Relaxed structures from a DFT study of these cases:
- a 2-atom Ni cluster on Cu(100)
- a single Ni adatom on Cu(100)
- a 3-atom Ni cluster on Cu(100)
- a 4-atom Ni cluster on Cu(100)
- a 5-atom Ni cluster on Cu(100)
- a 6-atom Ni cluster on Cu(100)

They can include metastable forms and reference structures, such as a clean host or a free molecule. Learned potentials proposed many of the starting structures, and made any amorphous part.

A slab (Cu80Ni5, net moment 2.7 μB), relaxed in RPBE with the first 32 atoms held:
85
Lattice="10.3891 0 0 0 10.3891 0 0 0 26.409" pbc="T T F"
Cu 0 0 2.063
Cu 2.598 0 2.063
Cu 5.194 0 2.063
Cu 7.792 0 2.063
Cu 0 2.598 2.063
Cu 2.598 2.598 2.063
Cu 5.194 2.598 2.063
Cu 7.792 2.598 2.063
Cu 0 5.194 2.063
Cu 2.598 5.194 2.063
Cu 5.194 5.194 2.063
Cu 7.792 5.194 2.063
Cu 0 7.792 2.063
Cu 2.598 7.792 2.063
Cu 5.194 7.792 2.063
Cu 7.792 7.792 2.063
Cu 1.299 1.299 3.9
Cu 3.896 1.299 3.9
Cu 6.493 1.299 3.9
Cu 9.091 1.299 3.9
Cu 1.299 3.896 3.9
Cu 3.896 3.896 3.9
Cu 6.493 3.896 3.9
Cu 9.091 3.896 3.9
Cu 1.299 6.493 3.9
Cu 3.896 6.493 3.9
Cu 6.493 6.493 3.9
Cu 9.091 6.493 3.9
Cu 1.299 9.091 3.9
Cu 3.896 9.091 3.9
Cu 6.493 9.091 3.9
Cu 9.091 9.091 3.9
Cu 2.599 2.586 5.732
Cu 5.204 2.592 5.735
Cu 7.793 2.592 5.735
Cu 10.379 2.59 5.727
Cu 2.6 5.202 5.734
Cu 5.208 5.201 5.731
Cu 7.79 5.197 5.737
Cu 10.378 5.198 5.73
Cu 2.6 7.807 5.737
Cu 5.199 7.802 5.74
Cu 7.789 7.799 5.745
Cu 10.382 7.801 5.737
Cu 2.598 10.381 5.739
Cu 5.199 10.383 5.744
Cu 7.79 10.382 5.749
Cu 10.383 10.38 5.737
Cu 1.283 3.887 7.523
Cu 3.917 3.888 7.533
Cu 1.284 6.512 7.538
Cu 3.909 6.515 7.545
Cu 1.285 1.284 7.557
Cu 3.904 1.293 7.564
Cu 6.49 1.294 7.589
Cu 9.097 1.298 7.588
Cu 6.493 3.893 7.577
Cu 9.096 3.896 7.571
Cu 6.489 6.503 7.584
Cu 9.096 6.495 7.586
Cu 1.307 9.089 7.602
Cu 3.897 9.097 7.61
Cu 6.467 9.092 7.622
Cu 9.096 9.078 7.603
Cu 2.595 5.2 9.218
Cu 2.54 2.562 9.306
Cu 2.588 0.01 9.422
Cu 5.182 0.018 9.45
Cu 7.791 0.001 9.359
Cu 5.263 2.608 9.411
Cu 7.817 2.601 9.351
Cu 10.384 2.604 9.413
Cu 5.252 5.199 9.399
Cu 7.793 5.191 9.35
Cu 10.336 5.178 9.405
Cu 0.012 7.774 9.431
Cu 2.6 7.845 9.43
Cu 7.789 7.787 9.365
Cu 10.387 10.385 9.363
Cu 5.178 7.777 9.451
Ni 3.835 1.479 11.009
Ni 3.805 3.905 10.951
Ni 1.434 3.976 11.017
Ni 3.777 6.332 11.037
Ni 1.4 6.359 11.02

A slab (Cu80Ni5, net moment 3.4 μB), relaxed in RPBE with the first 32 atoms held:
85
Lattice="10.3891 0 0 0 10.3891 0 0 0 26.409" pbc="T T F"
Cu 0 0 2.063
Cu 2.598 0 2.063
Cu 5.194 0 2.063
Cu 7.792 0 2.063
Cu 0 2.598 2.063
Cu 2.598 2.598 2.063
Cu 5.194 2.598 2.063
Cu 7.792 2.598 2.063
Cu 0 5.194 2.063
Cu 2.598 5.194 2.063
Cu 5.194 5.194 2.063
Cu 7.792 5.194 2.063
Cu 0 7.792 2.063
Cu 2.598 7.792 2.063
Cu 5.194 7.792 2.063
Cu 7.792 7.792 2.063
Cu 1.299 1.299 3.9
Cu 3.896 1.299 3.9
Cu 6.493 1.299 3.9
Cu 9.091 1.299 3.9
Cu 1.299 3.896 3.9
Cu 3.896 3.896 3.9
Cu 6.493 3.896 3.9
Cu 9.091 3.896 3.9
Cu 1.299 6.493 3.9
Cu 3.896 6.493 3.9
Cu 6.493 6.493 3.9
Cu 9.091 6.493 3.9
Cu 1.299 9.091 3.9
Cu 3.896 9.091 3.9
Cu 6.493 9.091 3.9
Cu 9.091 9.091 3.9
Cu 2.598 0 5.733
Cu 5.202 0 5.735
Cu 7.792 0 5.741
Cu 10.382 0 5.735
Cu 2.598 2.589 5.736
Cu 5.2 2.592 5.736
Cu 7.792 2.591 5.735
Cu 10.384 2.592 5.736
Cu 2.597 5.195 5.744
Cu 5.204 5.195 5.736
Cu 7.792 5.195 5.734
Cu 10.38 5.195 5.736
Cu 2.598 7.801 5.736
Cu 5.2 7.797 5.736
Cu 7.792 7.799 5.735
Cu 10.384 7.797 5.736
Cu 1.293 1.298 7.574
Cu 3.902 1.298 7.574
Cu 6.491 1.302 7.591
Cu 9.093 1.302 7.591
Cu 1.282 3.88 7.552
Cu 3.912 3.88 7.552
Cu 6.494 3.89 7.575
Cu 9.089 3.89 7.575
Cu 1.282 6.51 7.552
Cu 3.912 6.51 7.552
Cu 6.494 6.499 7.575
Cu 9.089 6.499 7.574
Cu 1.293 9.092 7.574
Cu 3.902 9.092 7.575
Cu 6.491 9.088 7.591
Cu 9.093 9.088 7.59
Cu 2.597 5.195 9.216
Cu 2.597 0 9.349
Cu 7.792 5.195 9.349
Cu 0.004 0 9.358
Cu 5.191 0 9.358
Cu 7.792 0 9.355
Cu 2.597 2.525 9.387
Cu 0 2.597 9.415
Cu 5.195 2.597 9.415
Cu 7.792 2.601 9.358
Cu 5.267 5.195 9.387
Cu 10.317 5.195 9.387
Cu 0 7.792 9.415
Cu 5.195 7.792 9.415
Cu 7.792 7.789 9.358
Cu 2.597 7.864 9.387
Ni 1.395 3.992 10.995
Ni 3.8 3.992 10.996
Ni 1.395 6.397 10.996
Ni 3.8 6.397 10.996
Ni 2.597 5.195 12.649

A slab (Cu80Ni6, net moment 4.5 μB), relaxed in r2SCAN+rVV10 with the first 32 atoms held:
86
Lattice="10.0709 0 0 0 10.0709 0 0 0 25.6" pbc="T T F"
Cu 0 0 2
Cu 2.518 0 2
Cu 5.035 0 2
Cu 7.553 0 2
Cu 0 2.518 2
Cu 2.518 2.518 2
Cu 5.035 2.518 2
Cu 7.553 2.518 2
Cu 0 5.035 2
Cu 2.518 5.035 2
Cu 5.035 5.035 2
Cu 7.553 5.035 2
Cu 0 7.553 2
Cu 2.518 7.553 2
Cu 5.035 7.553 2
Cu 7.553 7.553 2
Cu 1.259 1.259 3.78
Cu 3.777 1.259 3.78
Cu 6.294 1.259 3.78
Cu 8.812 1.259 3.78
Cu 1.259 3.777 3.78
Cu 3.777 3.777 3.78
Cu 6.294 3.777 3.78
Cu 8.812 3.777 3.78
Cu 1.259 6.294 3.78
Cu 3.777 6.294 3.78
Cu 6.294 6.294 3.78
Cu 8.812 6.294 3.78
Cu 1.259 8.812 3.78
Cu 3.777 8.812 3.78
Cu 6.294 8.812 3.78
Cu 8.812 8.812 3.78
Cu -0.001 2.508 5.558
Cu 2.531 2.511 5.557
Cu 5.035 2.511 5.565
Cu 7.539 2.511 5.558
Cu -0.001 5.045 5.558
Cu 2.531 5.042 5.557
Cu 5.035 5.042 5.565
Cu 7.539 5.042 5.558
Cu 0.001 7.564 5.564
Cu 2.528 7.562 5.567
Cu 5.036 7.56 5.577
Cu 7.544 7.562 5.566
Cu 0.001 10.06 5.564
Cu 2.528 10.062 5.567
Cu 5.036 10.064 5.577
Cu 7.544 10.062 5.566
Cu 1.277 1.24 7.321
Cu 8.794 1.239 7.319
Cu 1.283 3.776 7.292
Cu 3.778 3.776 7.347
Cu 6.29 3.777 7.349
Cu 8.784 3.777 7.294
Cu 1.277 6.313 7.321
Cu 8.794 6.314 7.32
Cu 3.774 1.253 7.368
Cu 6.296 1.252 7.367
Cu 3.774 6.3 7.368
Cu 6.296 6.301 7.367
Cu 1.264 8.812 7.371
Cu 3.765 8.812 7.393
Cu 6.31 8.812 7.394
Cu 8.81 8.812 7.37
Cu 10.069 2.516 8.957
Cu 10.069 5.037 8.957
Cu 5.038 0.002 9.103
Cu 2.563 2.531 9.133
Cu 5.033 2.524 9.091
Cu 7.504 2.524 9.129
Cu 2.563 5.022 9.133
Cu 5.032 5.029 9.091
Cu 7.504 5.03 9.129
Cu 0.002 7.591 9.135
Cu 5.038 7.551 9.103
Cu 0.002 10.033 9.135
Cu 2.512 0.009 9.164
Cu 7.565 0.008 9.166
Cu 2.512 7.544 9.164
Cu 7.566 7.545 9.166
Ni 1.157 1.391 10.722
Ni 8.921 1.387 10.728
Ni 1.127 3.777 10.724
Ni 8.903 3.777 10.687
Ni 1.157 6.163 10.722
Ni 8.922 6.167 10.729

A slab (Cu80Ni6, net moment 5 μB), relaxed in r2SCAN+rVV10 with the first 32 atoms held:
86
Lattice="10.0709 0 0 0 10.0709 0 0 0 25.6" pbc="T T F"
Cu 0 0 2
Cu 2.518 0 2
Cu 5.035 0 2
Cu 7.553 0 2
Cu 0 2.518 2
Cu 2.518 2.518 2
Cu 5.035 2.518 2
Cu 7.553 2.518 2
Cu 0 5.035 2
Cu 2.518 5.035 2
Cu 5.035 5.035 2
Cu 7.553 5.035 2
Cu 0 7.553 2
Cu 2.518 7.553 2
Cu 5.035 7.553 2
Cu 7.553 7.553 2
Cu 1.259 1.259 3.78
Cu 3.777 1.259 3.78
Cu 6.294 1.259 3.78
Cu 8.812 1.259 3.78
Cu 1.259 3.777 3.78
Cu 3.777 3.777 3.78
Cu 6.294 3.777 3.78
Cu 8.812 3.777 3.78
Cu 1.259 6.294 3.78
Cu 3.777 6.294 3.78
Cu 6.294 6.294 3.78
Cu 8.812 6.294 3.78
Cu 1.259 8.812 3.78
Cu 3.777 8.812 3.78
Cu 6.294 8.812 3.78
Cu 8.812 8.812 3.78
Cu 2.518 2.511 5.563
Cu 5.043 2.514 5.562
Cu 7.554 2.511 5.559
Cu 10.063 2.512 5.556
Cu 2.52 5.042 5.569
Cu 5.043 5.041 5.564
Cu 7.552 5.039 5.562
Cu 10.064 5.039 5.563
Cu 2.52 7.562 5.569
Cu 5.04 7.562 5.569
Cu 7.552 7.56 5.57
Cu 10.065 7.559 5.565
Cu 2.519 10.064 5.562
Cu 5.043 10.066 5.566
Cu 7.551 10.067 5.568
Cu 10.063 10.063 5.56
Cu 1.244 1.241 7.327
Cu 3.787 1.249 7.335
Cu 1.238 3.766 7.315
Cu 3.799 3.764 7.321
Cu 6.302 3.773 7.345
Cu 8.809 3.774 7.341
Cu 1.244 6.314 7.331
Cu 3.795 6.318 7.337
Cu 6.294 1.255 7.359
Cu 8.81 1.253 7.355
Cu 6.296 6.303 7.358
Cu 8.811 6.299 7.357
Cu 1.26 8.815 7.362
Cu 3.782 8.825 7.371
Cu 6.283 8.818 7.382
Cu 8.813 8.806 7.372
Cu 2.462 2.478 9.032
Cu 2.521 5.032 8.954
Cu 2.503 0.001 9.139
Cu 7.553 0.002 9.092
Cu 5.102 2.531 9.128
Cu 7.573 2.522 9.086
Cu 10.049 2.508 9.12
Cu 5.095 5.035 9.112
Cu 7.553 5.032 9.091
Cu 10.011 5.024 9.113
Cu 0.001 7.547 9.144
Cu 7.554 7.55 9.1
Cu 2.517 7.616 9.128
Cu 10.069 10.066 9.094
Cu 5.034 0.006 9.162
Cu 5.04 7.561 9.154
Ni 3.727 1.41 10.686
Ni 1.347 3.82 10.714
Ni 3.687 3.769 10.709
Ni 1.348 6.183 10.725
Ni 3.698 6.187 10.71
Ni 2.554 4.978 12.302

A slab (Cu80Ni6, net moment 3.3 μB), relaxed in RPBE with the first 32 atoms held:
86
Lattice="10.3891 0 0 0 10.3891 0 0 0 26.409" pbc="T T F"
Cu 0 0 2.063
Cu 2.598 0 2.063
Cu 5.194 0 2.063
Cu 7.792 0 2.063
Cu 0 2.598 2.063
Cu 2.598 2.598 2.063
Cu 5.194 2.598 2.063
Cu 7.792 2.598 2.063
Cu 0 5.194 2.063
Cu 2.598 5.194 2.063
Cu 5.194 5.194 2.063
Cu 7.792 5.194 2.063
Cu 0 7.792 2.063
Cu 2.598 7.792 2.063
Cu 5.194 7.792 2.063
Cu 7.792 7.792 2.063
Cu 1.299 1.299 3.9
Cu 3.896 1.299 3.9
Cu 6.493 1.299 3.9
Cu 9.091 1.299 3.9
Cu 1.299 3.896 3.9
Cu 3.896 3.896 3.9
Cu 6.493 3.896 3.9
Cu 9.091 3.896 3.9
Cu 1.299 6.493 3.9
Cu 3.896 6.493 3.9
Cu 6.493 6.493 3.9
Cu 9.091 6.493 3.9
Cu 1.299 9.091 3.9
Cu 3.896 9.091 3.9
Cu 6.493 9.091 3.9
Cu 9.091 9.091 3.9
Cu 0 2.586 5.729
Cu 2.612 2.589 5.728
Cu 5.194 2.591 5.736
Cu 7.777 2.59 5.728
Cu 0 5.206 5.729
Cu 2.612 5.203 5.728
Cu 5.194 5.202 5.737
Cu 7.777 5.203 5.728
Cu 0 7.806 5.738
Cu 2.606 7.803 5.74
Cu 7.784 7.803 5.74
Cu 0 10.376 5.738
Cu 2.606 10.378 5.741
Cu 7.784 10.378 5.74
Cu 5.195 7.801 5.752
Cu 5.195 10.381 5.752
Cu 1.315 1.278 7.542
Cu 9.074 1.278 7.542
Cu 1.324 3.896 7.509
Cu 9.064 3.896 7.511
Cu 1.315 6.514 7.542
Cu 9.074 6.514 7.542
Cu 3.89 1.291 7.592
Cu 6.499 1.29 7.591
Cu 3.895 3.896 7.57
Cu 6.494 3.896 7.57
Cu 3.89 6.501 7.592
Cu 6.499 6.502 7.592
Cu 1.298 9.091 7.611
Cu 3.876 9.091 7.626
Cu 6.515 9.091 7.627
Cu 9.093 9.091 7.611
Cu 0.001 2.595 9.219
Cu 0.001 5.197 9.219
Cu 5.194 2.603 9.348
Cu 5.193 5.189 9.347
Cu 5.196 0.003 9.371
Cu 2.645 2.609 9.404
Cu 7.743 2.608 9.404
Cu 2.644 5.183 9.404
Cu 7.743 5.185 9.404
Cu 0.001 7.82 9.433
Cu 5.196 7.789 9.371
Cu 0 10.361 9.433
Cu 2.582 0.018 9.451
Cu 7.809 0.018 9.452
Cu 2.582 7.774 9.451
Cu 7.81 7.774 9.452
Ni 1.185 1.469 11.038
Ni 9.204 1.473 11.037
Ni 1.188 3.896 10.972
Ni 9.202 3.896 10.972
Ni 1.185 6.323 11.038
Ni 9.205 6.32 11.038

A slab (Cu80Ni6, net moment 3.8 μB), relaxed in RPBE with the first 32 atoms held:
86
Lattice="10.3891 0 0 0 10.3891 0 0 0 26.409" pbc="T T F"
Cu 0 0 2.063
Cu 2.598 0 2.063
Cu 5.194 0 2.063
Cu 7.792 0 2.063
Cu 0 2.598 2.063
Cu 2.598 2.598 2.063
Cu 5.194 2.598 2.063
Cu 7.792 2.598 2.063
Cu 0 5.194 2.063
Cu 2.598 5.194 2.063
Cu 5.194 5.194 2.063
Cu 7.792 5.194 2.063
Cu 0 7.792 2.063
Cu 2.598 7.792 2.063
Cu 5.194 7.792 2.063
Cu 7.792 7.792 2.063
Cu 1.299 1.299 3.9
Cu 3.896 1.299 3.9
Cu 6.493 1.299 3.9
Cu 9.091 1.299 3.9
Cu 1.299 3.896 3.9
Cu 3.896 3.896 3.9
Cu 6.493 3.896 3.9
Cu 9.091 3.896 3.9
Cu 1.299 6.493 3.9
Cu 3.896 6.493 3.9
Cu 6.493 6.493 3.9
Cu 9.091 6.493 3.9
Cu 1.299 9.091 3.9
Cu 3.896 9.091 3.9
Cu 6.493 9.091 3.9
Cu 9.091 9.091 3.9
Cu 2.598 2.589 5.734
Cu 5.203 2.593 5.733
Cu 7.793 2.59 5.73
Cu 10.38 2.591 5.727
Cu 2.6 5.202 5.74
Cu 5.205 5.202 5.734
Cu 7.79 5.198 5.734
Cu 10.382 5.198 5.734
Cu 2.6 7.802 5.742
Cu 5.198 7.8 5.742
Cu 7.79 7.801 5.742
Cu 10.385 7.799 5.738
Cu 2.599 10.381 5.736
Cu 5.202 10.384 5.739
Cu 7.791 10.383 5.74
Cu 10.381 10.38 5.732
Cu 1.28 3.885 7.535
Cu 3.919 3.885 7.539
Cu 1.283 1.282 7.55
Cu 3.906 1.292 7.557
Cu 6.491 1.295 7.583
Cu 9.091 1.294 7.579
Cu 6.495 3.89 7.571
Cu 9.091 3.894 7.564
Cu 1.284 6.511 7.555
Cu 3.912 6.515 7.563
Cu 6.493 6.504 7.581
Cu 9.094 6.497 7.581
Cu 1.304 9.091 7.594
Cu 3.901 9.102 7.602
Cu 6.474 9.098 7.614
Cu 9.095 9.08 7.596
Cu 2.6 5.187 9.225
Cu 2.541 2.554 9.302
Cu 7.813 2.601 9.346
Cu 7.792 5.19 9.347
Cu 2.587 0.012 9.413
Cu 5.186 0.021 9.443
Cu 7.792 0.001 9.356
Cu 5.263 2.61 9.412
Cu 10.371 2.593 9.398
Cu 5.261 5.192 9.392
Cu 10.323 5.18 9.397
Cu 0.008 7.777 9.429
Cu 5.193 7.793 9.437
Cu 7.793 7.789 9.362
Cu 2.598 7.86 9.418
Cu 10.386 10.382 9.358
Ni 3.837 1.473 11.001
Ni 1.4 3.946 11.01
Ni 3.802 3.89 10.998
Ni 1.402 6.358 11.022
Ni 3.809 6.365 11.007
Ni 2.64 5.13 12.644
